Relaxed crystal structures

Ga8As7N (F-43m), relaxed in HSE06:
{"group": "F-43m", "cell": {"a": 11.078}, "sites": [["Ga", "16e", 0.1259, 0.1259, 0.1259], ["Ga", "16e", 0.6105, 0.6105, 0.6105], ["As", "4a", 0, 0, 0], ["As", "24g", 0.5011, 0.25, 0.25], ["N", "4b", 0.5, 0.5, 0.5]]}
